Relaxed structures from a DFT study of Co at the coincidence interface of Ru(0001) with bcc Ta(110)

They can include metastable forms and reference structures, such as a clean host or a free molecule. Learned potentials proposed many of the starting structures, and made any amorphous part.

A periodic cell (CoRu83Ta40, net moment 1.3 μB), relaxed in r2SCAN with the first 22 atoms held:
124
Lattice="-4.0563 7.0257 0 -6.7605 -7.0257 0 -0.5443 -0.341 24.4468" pbc="T T T"
Ta -5.84 -5.061 20.402
Ta -8.843 -3.606 20.443
Ta -6.482 -2.196 20.449
Ta -9.472 -0.865 20.43
Ta -4.063 -0.865 20.43
Ta -7.08 0.648 20.432
Ta -1.671 0.648 20.432
Ta -4.488 1.965 20.402
Ta -7.491 3.42 20.443
Ta -5.131 4.83 20.449
Ru -6.695 -4.581 22.696
Ru -5.197 -2.349 22.712
Ru -7.977 -2.241 22.729
Ru -2.569 -2.241 22.729
Ru -9.255 0.135 22.736
Ru -3.846 0.135 22.736
Ru -7.994 2.344 22.735
Ru -2.585 2.344 22.735
Ru -5.344 2.445 22.696
Ru -3.846 4.677 22.712
Ru -6.494 -0.021 22.759
Ru -1.085 -0.021 22.759
Ru -6.041 -5.841 0.43
Ru -7.424 -3.5 0.425
Ru -4.711 -3.522 0.417
Ru -8.757 -1.154 0.422
Ru -6.039 -1.188 0.427
Ru -3.349 -1.153 0.421
Ru -7.372 1.163 0.444
Ru -4.688 1.185 0.432
Ru -1.964 1.163 0.445
Ru -6.072 3.526 0.423
Ru -3.359 3.503 0.415
Ru -4.687 5.838 0.428
Ru -6.052 -4.282 2.535
Ru -4.687 -1.955 2.533
Ru -7.399 -1.947 2.53
Ru -1.992 -1.947 2.53
Ru -8.744 0.395 2.533
Ru -6.036 0.386 2.537
Ru -3.336 0.394 2.534
Ru -0.628 0.386 2.537
Ru -7.4 2.733 2.537
Ru -4.701 2.744 2.535
Ru -1.993 2.733 2.537
Ru -3.335 5.071 2.528
Ru -6.043 -5.849 4.672
Ru -7.397 -3.51 4.681
Ru -4.693 -3.509 4.683
Ru -8.748 -1.169 4.678
Ru -6.042 -1.165 4.677
Ru -3.338 -1.168 4.678
Ru -7.396 1.172 4.677
Ru -4.691 1.177 4.68
Ru -1.99 1.172 4.678
Ru -6.043 3.516 4.683
Ru -3.344 3.517 4.682
Ru -4.688 5.859 4.68
Ru -6.039 -4.29 6.822
Ru -7.382 -1.951 6.816
Ru -1.971 -1.952 6.815
Ru -4.683 -1.943 6.822
Ru -8.749 0.389 6.82
Ru -6.035 0.412 6.815
Ru -3.354 0.396 6.818
Ru -0.641 0.403 6.818
Ru -7.397 2.741 6.827
Ru -4.689 2.718 6.825
Ru -1.988 2.743 6.83
Ru -3.333 5.081 6.821
Ru -6.053 -5.856 8.922
Ru -7.384 -3.509 8.932
Ru -4.699 -3.49 8.926
Ru -8.714 -1.188 8.91
Ru -3.299 -1.182 8.91
Ru -6.024 -1.137 8.921
Ru -7.411 1.187 8.931
Co -4.699 1.167 8.91
Ru -2.03 1.19 8.928
Ru -6.039 3.503 8.93
Ru -3.351 3.529 8.928
Ru -4.681 5.872 8.923
Ru -3.417 0.351 11.036
Ru -6.087 0.492 11.027
Ru -0.705 0.481 11.048
Ru -4.657 2.648 11.045
Ru -6.007 -4.352 11.07
Ru -7.26 -2.013 11.084
Ru -10.048 -1.879 11.058
Ru -4.639 -1.885 11.056
Ru -8.801 0.34 11.061
Ru -7.444 2.783 11.08
Ru -2.024 2.792 11.077
Ru -5.913 5.002 11.075
Ta -7.412 -4.324 13.345
Ta -6.057 2.705 13.335
Ta -3.659 4.051 13.341
Ta -5.012 -2.962 13.352
Ta -8.061 -1.477 13.375
Ta -2.649 -1.475 13.365
Ta -10.876 -0.172 13.367
Ta -5.479 -0.173 13.36
Ta -8.453 1.322 13.364
Ta -3.037 1.308 13.351
Ta -5.932 -5.01 15.721
Ta -8.891 -3.63 15.719
Ta -6.483 -2.212 15.738
Ta -9.455 -0.807 15.725
Ta -4.046 -0.808 15.72
Ta -6.994 0.584 15.732
Ta -1.588 0.582 15.731
Ta -4.577 2.014 15.713
Ta -7.536 3.396 15.719
Ta -5.131 4.81 15.731
Ta -7.393 -4.328 18.048
Ta -6.04 2.699 18.046
Ta -4.988 -2.908 18.067
Ta -7.95 -1.528 18.069
Ta -2.542 -1.528 18.065
Ta -10.942 -0.101 18.064
Ta -5.533 -0.1 18.063
Ta -8.488 1.301 18.067
Ta -3.081 1.3 18.065
Ta -3.635 4.118 18.066

A slab (CoRu83Ta40, net moment 2 μB), relaxed in r2SCAN with the first 22 atoms held:
124
Lattice="-4.0563 7.0257 0 -6.7605 -7.0257 0 0 0 34.99" pbc="T T F"
Ta -5.84 -5.061 13.443
Ta -4.488 1.965 13.443
Ta -6.482 -2.196 13.49
Ta -9.472 -0.865 13.47
Ta -4.063 -0.865 13.47
Ta -7.08 0.648 13.472
Ta -1.671 0.648 13.472
Ta -7.491 3.42 13.483
Ta -2.083 3.42 13.483
Ta -5.131 4.83 13.49
Ru -6.695 -4.581 15.737
Ru -5.344 2.445 15.737
Ru -5.197 -2.349 15.753
Ru -7.977 -2.241 15.77
Ru -2.569 -2.241 15.77
Ru -6.494 -0.021 15.8
Ru -1.085 -0.021 15.8
Ru -9.255 0.135 15.776
Ru -3.846 0.135 15.776
Ru -7.994 2.344 15.776
Ru -2.585 2.344 15.776
Ru -3.846 4.677 15.753
Ta -7.411 -4.319 6.499
Ta -4.973 -2.915 6.499
Ta -7.948 -1.505 6.504
Ta -2.54 -1.505 6.504
Ta -5.511 -0.104 6.498
Ta -0.103 -0.104 6.499
Ta -8.49 1.303 6.502
Ta -3.081 1.303 6.502
Ta -6.059 2.707 6.499
Ta -3.621 4.111 6.499
Ta -5.918 -5.018 8.765
Ta -3.484 -3.614 8.759
Ta -6.462 -2.211 8.764
Ta -9.439 -0.806 8.764
Ta -4.031 -0.806 8.764
Ta -7.001 0.597 8.765
Ta -1.593 0.597 8.765
Ta -4.566 2.008 8.765
Ta -2.132 3.412 8.759
Ta -5.109 4.815 8.764
Ta -7.392 -4.325 11.09
Ta -4.983 -2.902 11.107
Ta -7.942 -1.518 11.108
Ta -2.534 -1.519 11.108
Ta -5.527 -0.098 11.108
Ta -0.119 -0.098 11.108
Ta -8.488 1.305 11.111
Ta -3.08 1.304 11.11
Ta -6.04 2.7 11.09
Ta -3.631 4.124 11.107
Ru -6.587 -6.182 17.917
Ru -5.257 -3.865 17.905
Ru -7.97 -3.841 17.91
Ru -9.303 -1.495 17.908
Ru -6.586 -1.531 17.912
Ru -3.895 -1.495 17.911
Ru -7.917 0.821 17.934
Ru -5.234 0.844 17.917
Ru -2.509 0.821 17.934
Ru -6.618 3.184 17.913
Ru -3.905 3.16 17.905
Ru -5.234 5.496 17.916
Ru -6.601 -4.624 20.019
Ru -7.949 -2.29 20.023
Ru -5.237 -2.296 20.014
Ru -2.541 -2.29 20.016
Ru -6.585 0.045 20.024
Ru -1.177 0.044 20.026
Ru -9.293 0.053 20.02
Ru -3.886 0.054 20.022
Ru -7.95 2.392 20.023
Ru -5.249 2.401 20.022
Ru -2.541 2.393 20.018
Ru -3.884 4.73 20.014
Ru -6.593 -6.193 22.154
Ru -7.946 -3.853 22.161
Ru -5.243 -3.851 22.168
Ru -9.298 -1.509 22.157
Ru -6.593 -1.512 22.155
Ru -3.89 -1.509 22.158
Ru -7.944 0.831 22.164
Ru -5.24 0.834 22.156
Ru -2.536 0.83 22.158
Ru -6.594 3.173 22.162
Ru -3.89 3.174 22.168
Ru -5.24 5.516 22.156
Ru -6.595 -4.635 24.302
Ru -7.946 -2.29 24.308
Ru -5.24 -2.287 24.302
Ru -2.538 -2.289 24.303
Ru -3.889 0.05 24.307
Ru -9.299 0.052 24.3
Ru -6.591 0.051 24.302
Ru -1.184 0.051 24.311
Ru -7.946 2.393 24.308
Ru -5.241 2.393 24.306
Ru -2.537 2.394 24.302
Ru -3.889 4.738 24.302
Ru -6.596 -6.194 26.445
Ru -7.944 -3.842 26.421
Ru -5.243 -3.85 26.433
Ru -9.286 -1.511 26.424
Ru -6.605 -1.516 26.424
Ru -3.886 -1.507 26.448
Ru -7.946 0.83 26.435
Ru -5.241 0.834 26.442
Ru -2.537 0.834 26.442
Ru -6.595 3.173 26.439
Ru -3.89 3.175 26.434
Ru -5.245 5.512 26.445
Ru -6.586 -4.644 28.474
Co -7.948 -2.291 28.452
Ru -5.249 -2.29 28.475
Ru -2.541 -2.292 28.484
Ru -1.193 0.043 28.484
Ru -9.313 0.06 28.476
Ru -6.589 0.05 28.475
Ru -3.876 0.069 28.484
Ru -7.943 2.395 28.487
Ru -5.255 2.378 28.485
Ru -2.534 2.395 28.475
Ru -3.879 4.747 28.476

A slab (CoRu83Ta40, net moment 2.6 μB), relaxed in r2SCAN with the first 22 atoms held:
124
Lattice="-4.0563 7.0257 0 -6.7605 -7.0257 0 0 0 34.99" pbc="T T F"
Ta -5.84 -5.061 13.443
Ta -4.488 1.965 13.443
Ta -6.482 -2.196 13.49
Ta -9.472 -0.865 13.47
Ta -4.063 -0.865 13.47
Ta -7.08 0.648 13.472
Ta -1.671 0.648 13.472
Ta -7.491 3.42 13.483
Ta -2.083 3.42 13.483
Ta -5.131 4.83 13.49
Ru -6.695 -4.581 15.737
Ru -5.344 2.445 15.737
Ru -5.197 -2.349 15.753
Ru -7.977 -2.241 15.77
Ru -2.569 -2.241 15.77
Ru -6.494 -0.021 15.8
Ru -1.085 -0.021 15.8
Ru -9.255 0.135 15.776
Ru -3.846 0.135 15.776
Ru -7.994 2.344 15.776
Ru -2.585 2.344 15.776
Ru -3.846 4.677 15.753
Ta -7.412 -4.319 6.499
Ta -4.973 -2.915 6.499
Ta -7.949 -1.505 6.504
Ta -2.54 -1.505 6.504
Ta -5.511 -0.104 6.499
Ta -0.103 -0.104 6.498
Ta -8.49 1.303 6.502
Ta -3.081 1.303 6.502
Ta -6.059 2.706 6.499
Ta -3.621 4.111 6.499
Ta -5.918 -5.018 8.765
Ta -3.484 -3.614 8.759
Ta -6.461 -2.211 8.764
Ta -9.44 -0.806 8.764
Ta -4.031 -0.806 8.764
Ta -7.001 0.597 8.765
Ta -1.593 0.597 8.765
Ta -4.566 2.008 8.765
Ta -2.132 3.412 8.759
Ta -5.109 4.815 8.764
Ta -7.392 -4.325 11.09
Ta -4.983 -2.902 11.107
Ta -7.942 -1.519 11.108
Ta -2.534 -1.519 11.108
Ta -5.527 -0.098 11.108
Ta -0.119 -0.098 11.108
Ta -8.488 1.304 11.111
Ta -3.08 1.304 11.11
Ta -6.04 2.7 11.09
Ta -3.631 4.124 11.107
Ru -6.586 -6.182 17.915
Ru -5.257 -3.866 17.904
Ru -7.97 -3.842 17.912
Ru -9.303 -1.496 17.913
Ru -6.586 -1.531 17.914
Ru -3.895 -1.495 17.911
Ru -7.917 0.82 17.932
Ru -5.235 0.844 17.917
Ru -2.508 0.821 17.935
Ru -6.617 3.184 17.913
Ru -3.905 3.16 17.903
Ru -5.233 5.495 17.914
Ru -6.602 -4.625 20.02
Ru -7.949 -2.289 20.018
Ru -5.237 -2.295 20.015
Ru -2.541 -2.289 20.017
Ru -6.586 0.044 20.03
Ru -1.176 0.044 20.031
Ru -9.294 0.053 20.023
Ru -3.885 0.053 20.022
Ru -7.949 2.392 20.019
Ru -5.249 2.401 20.021
Ru -2.541 2.393 20.024
Ru -3.885 4.731 20.016
Ru -6.591 -6.191 22.156
Ru -7.944 -3.852 22.162
Ru -5.243 -3.852 22.16
Ru -9.298 -1.509 22.168
Ru -6.593 -1.513 22.157
Ru -3.89 -1.509 22.156
Ru -7.946 0.831 22.157
Ru -5.24 0.833 22.156
Ru -2.536 0.831 22.159
Ru -6.594 3.173 22.161
Ru -3.892 3.176 22.162
Ru -5.24 5.511 22.158
Ru -6.59 -4.63 24.302
Ru -7.957 -2.285 24.3
Ru -5.24 -2.291 24.302
Ru -2.539 -2.294 24.305
Ru -9.299 0.039 24.3
Ru -6.592 0.053 24.304
Ru -3.888 0.052 24.299
Ru -1.185 0.051 24.301
Ru -7.948 2.394 24.302
Ru -5.243 2.396 24.302
Ru -2.537 2.393 24.301
Ru -3.876 4.745 24.299
Ru -6.597 -6.193 26.431
Ru -7.947 -3.854 26.432
Ru -5.241 -3.853 26.44
Co -9.297 -1.508 26.42
Ru -6.603 -1.51 26.433
Ru -3.892 -1.508 26.44
Ru -7.951 0.825 26.433
Ru -5.235 0.842 26.434
Ru -2.538 0.83 26.434
Ru -6.602 3.162 26.44
Ru -3.882 3.185 26.43
Ru -5.23 5.518 26.432
Ru -6.592 -4.632 28.481
Ru -7.962 -2.287 28.457
Ru -5.248 -2.282 28.479
Ru -2.534 -2.292 28.474
Ru -9.303 0.037 28.457
Ru -6.584 0.057 28.464
Ru -3.89 0.053 28.483
Ru -1.195 0.05 28.469
Ru -7.953 2.377 28.484
Ru -5.235 2.401 28.479
Ru -2.541 2.386 28.468
Ru -3.875 4.745 28.459

A slab (CoRu84Ta40, net moment 1.6 μB), relaxed in r2SCAN with the first 22 atoms held:
125
Lattice="-4.0563 7.0257 0 -6.7605 -7.0257 0 0 0 34.99" pbc="T T F"
Ta -5.84 -5.061 13.443
Ta -4.488 1.965 13.443
Ta -6.482 -2.196 13.49
Ta -9.472 -0.865 13.47
Ta -4.063 -0.865 13.47
Ta -7.08 0.648 13.472
Ta -1.671 0.648 13.472
Ta -7.491 3.42 13.483
Ta -2.083 3.42 13.483
Ta -5.131 4.83 13.49
Ru -6.695 -4.581 15.737
Ru -5.344 2.445 15.737
Ru -5.197 -2.349 15.753
Ru -7.977 -2.241 15.77
Ru -2.569 -2.241 15.77
Ru -6.494 -0.021 15.8
Ru -1.085 -0.021 15.8
Ru -9.255 0.135 15.776
Ru -3.846 0.135 15.776
Ru -7.994 2.344 15.776
Ru -2.585 2.344 15.776
Ru -3.846 4.677 15.753
Co -5.113 4.813 4.792
Ta -6.032 2.769 6.429
Ta -4.188 6.856 6.429
Ta -7.401 -4.323 6.486
Ta -4.989 -2.94 6.478
Ta -7.934 -1.483 6.483
Ta -2.628 -1.472 6.531
Ta -5.524 -0.104 6.485
Ta -8.491 1.301 6.468
Ta -3.083 1.302 6.464
Ta -3.536 4.074 6.525
Ta -5.913 -5.029 8.744
Ta -3.487 -3.608 8.747
Ta -7.008 0.605 8.743
Ta -6.462 -2.212 8.766
Ta -9.437 -0.815 8.752
Ta -4.067 -0.788 8.809
Ta -1.595 0.589 8.757
Ta -4.566 2.015 8.757
Ta -2.097 3.391 8.803
Ta -5.11 4.814 8.796
Ta -7.383 -4.333 11.088
Ta -4.981 -2.898 11.107
Ta -7.945 -1.525 11.109
Ta -2.535 -1.519 11.117
Ta -5.537 -0.092 11.106
Ta -0.119 -0.107 11.103
Ta -8.489 1.304 11.1
Ta -3.08 1.304 11.111
Ta -6.041 2.708 11.085
Ta -3.63 4.122 11.114
Ru -6.587 -6.182 17.916
Ru -5.257 -3.866 17.905
Ru -7.969 -3.842 17.913
Ru -9.303 -1.495 17.91
Ru -6.586 -1.531 17.915
Ru -3.895 -1.496 17.91
Ru -7.917 0.821 17.934
Ru -5.235 0.844 17.916
Ru -2.508 0.821 17.933
Ru -6.617 3.184 17.913
Ru -3.905 3.16 17.904
Ru -5.234 5.495 17.916
Ru -6.601 -4.624 20.022
Ru -7.949 -2.289 20.018
Ru -5.237 -2.296 20.016
Ru -2.54 -2.289 20.018
Ru -6.585 0.045 20.026
Ru -1.177 0.044 20.026
Ru -9.294 0.053 20.022
Ru -3.885 0.053 20.022
Ru -7.949 2.392 20.02
Ru -5.249 2.401 20.022
Ru -2.541 2.392 20.019
Ru -3.885 4.73 20.016
Ru -6.592 -6.193 22.157
Ru -7.946 -3.853 22.162
Ru -5.242 -3.852 22.162
Ru -9.298 -1.509 22.159
Ru -6.592 -1.511 22.156
Ru -3.89 -1.509 22.159
Ru -7.944 0.831 22.158
Ru -5.24 0.833 22.156
Ru -2.536 0.831 22.158
Ru -6.594 3.173 22.162
Ru -3.89 3.174 22.162
Ru -5.24 5.514 22.156
Ru -6.593 -4.631 24.306
Ru -7.945 -2.29 24.304
Ru -5.241 -2.289 24.304
Ru -2.536 -2.29 24.304
Ru -9.296 0.052 24.305
Ru -6.593 0.052 24.305
Ru -3.888 0.052 24.305
Ru -1.185 0.052 24.305
Ru -7.945 2.394 24.305
Ru -5.241 2.394 24.306
Ru -2.537 2.394 24.305
Ru -3.889 4.737 24.304
Ru -6.594 -6.193 26.437
Ru -7.946 -3.851 26.439
Ru -5.241 -3.851 26.438
Ru -9.297 -1.509 26.44
Ru -6.593 -1.51 26.44
Ru -3.889 -1.509 26.44
Ru -7.946 0.833 26.44
Ru -5.242 0.833 26.437
Ru -2.537 0.833 26.44
Ru -6.594 3.175 26.44
Ru -3.889 3.174 26.438
Ru -5.241 5.516 26.44
Ru -6.593 -4.631 28.483
Ru -7.946 -2.29 28.484
Ru -5.242 -2.289 28.483
Ru -2.537 -2.29 28.483
Ru -9.3 0.051 28.483
Ru -6.594 0.051 28.483
Ru -3.891 0.051 28.483
Ru -1.186 0.051 28.483
Ru -7.946 2.393 28.483
Ru -5.241 2.394 28.483
Ru -2.537 2.393 28.483
Ru -3.89 4.736 28.483
